Relaxed structures: Fd-3m YPt2(111) on P63/mmc Ru(0001)

1 cell of YPt2(111) on 4 of Ru(0001), with [1-10] along [11-20]; the film is strained by +0.0% and +0.0% in the plane and +0.2% along its normal. The learned potential PET-MAD placed the film on the substrate, for up to three pairs of terminations. DFT then relaxed up to 6 Å on each side of the interface, with the rest of the substrate held and the rest of the film rigid, and the same atoms of each slab alone.

The interface (12 Pt, 24 Ru and 6 Y atoms), relaxed in r2SCAN+rVV10:
42
Lattice="5.3983 0 0 -2.6992 4.6751 0 0 0 38.4" pbc="T T F"
Ru 0.001 1.557 7.134
Ru 2.7 1.557 7.134
Ru -1.349 3.895 7.134
Ru 1.35 3.895 7.134
Ru 1.35 0.779 9.186
Ru 4.049 0.779 9.186
Ru 0 3.117 9.186
Ru 2.699 3.117 9.186
Ru -0.001 1.557 11.338
Ru 2.699 1.557 11.338
Ru -1.35 3.895 11.338
Ru 1.349 3.895 11.338
Ru 1.341 0.786 13.469
Ru 4.041 0.781 13.48
Ru -0.011 3.121 13.467
Ru 2.688 3.118 13.469
Ru -0.004 1.56 15.602
Ru 2.703 1.554 15.607
Ru -1.356 3.898 15.587
Ru 1.344 3.896 15.602
Ru 1.343 0.76 17.651
Ru 4.046 0.778 17.66
Ru -0.026 3.129 17.653
Ru 2.71 3.129 17.651
Pt -0.001 1.561 19.895
Pt 2.692 1.561 19.89
Pt 1.344 3.892 19.895
Y -1.351 3.894 21.052
Pt 4.047 0.776 22.082
Y 1.355 2.331 22.576
Pt -1.307 2.337 24.25
Pt 2.689 4.634 24.244
Pt 2.683 0.022 24.252
Y 1.354 2.33 25.884
Pt -1.345 3.889 26.436
Y 4.053 0.772 26.897
Pt 1.341 0.772 28.634
Pt 0.003 3.108 28.637
Pt 2.695 3.098 28.628
Y 4.052 0.766 30.128
Pt 1.348 2.324 30.915
Y -1.342 3.885 31.265

The strained slab of Fd-3m YPt2(111) alone (12 Pt and 6 Y atoms), relaxed in r2SCAN+rVV10:
18
Lattice="5.3983 0 0 -2.6992 4.6751 0 0 0 25.6" pbc="T T F"
Pt 0.012 1.569 7.176
Pt 2.666 1.569 7.158
Pt 1.34 3.869 7.175
Y -1.363 3.895 8.334
Pt 4.03 0.781 9.266
Y 1.344 2.333 9.784
Pt 4.05 2.329 11.439
Pt 0.001 4.669 11.441
Pt 2.699 4.667 11.418
Y 1.346 2.331 13.065
Pt -1.353 3.89 13.617
Y 4.045 0.773 14.077
Pt 1.333 0.773 15.815
Pt -0.005 3.109 15.818
Pt 2.687 3.099 15.809
Y 4.044 0.767 17.309
Pt 1.34 2.325 18.096
Y -1.35 3.887 18.446

The interface (12 Pt, 24 Ru and 6 Y atoms), relaxed in r2SCAN+rVV10:
42
Lattice="5.3983 0 0 -2.6992 4.6751 0 0 0 38.4" pbc="T T F"
Ru 0.001 1.557 7.26
Ru 2.7 1.557 7.26
Ru -1.349 3.895 7.26
Ru 1.35 3.895 7.26
Ru 1.35 0.779 9.312
Ru 4.049 0.779 9.312
Ru 0 3.117 9.312
Ru 2.699 3.117 9.312
Ru -0.001 1.557 11.464
Ru 2.699 1.557 11.464
Ru -1.35 3.895 11.464
Ru 1.349 3.895 11.464
Ru 1.35 0.79 13.596
Ru 4.028 0.791 13.603
Ru -0.009 3.121 13.595
Ru 2.688 3.109 13.596
Ru 0.001 1.515 15.691
Ru -1.397 3.922 15.687
Ru 1.387 3.92 15.691
Ru 2.692 1.562 15.758
Ru -0.01 3.121 17.591
Ru 1.337 0.771 17.905
Ru 4.053 0.779 17.895
Ru 2.7 3.139 17.903
Y 0.042 3.13 20.095
Pt 2.721 1.571 20.189
Y 0.033 0.016 20.793
Pt 2.7 0.034 22.525
Pt -1.325 2.322 22.52
Pt 1.404 2.367 22.531
Y 0.024 0.015 24.146
Pt 0.011 3.138 24.716
Y 2.714 1.578 25.23
Pt 0.015 1.578 26.886
Pt -1.335 3.916 26.886
Pt 1.364 3.916 26.886
Y 2.715 1.579 28.584
Pt 0.016 0.018 29.038
Y 0.013 3.14 30.053
Pt 1.384 0.817 31.162
Pt 4.033 0.816 31.157
Pt 2.711 3.112 31.164

The strained slab of Fd-3m YPt2(111) alone (12 Pt and 6 Y atoms), relaxed in r2SCAN+rVV10:
18
Lattice="5.3983 0 0 -2.6992 4.6751 0 0 0 25.6" pbc="T T F"
Y 0.005 3.188 7.138
Pt 2.773 1.508 7.531
Y -0.011 0.095 8.364
Pt 1.351 2.426 9.718
Pt -1.35 2.433 9.787
Pt 2.706 0.092 9.867
Y 0.029 0.029 11.55
Pt 0.035 3.122 12.002
Y 2.715 1.587 12.529
Pt 0.016 1.587 14.184
Pt -1.334 3.924 14.184
Pt 1.365 3.924 14.184
Y 2.715 1.588 15.883
Pt 0.017 0.026 16.337
Y 0.014 3.148 17.352
Pt 1.385 0.826 18.461
Pt 4.034 0.825 18.456
Pt 2.712 3.12 18.463
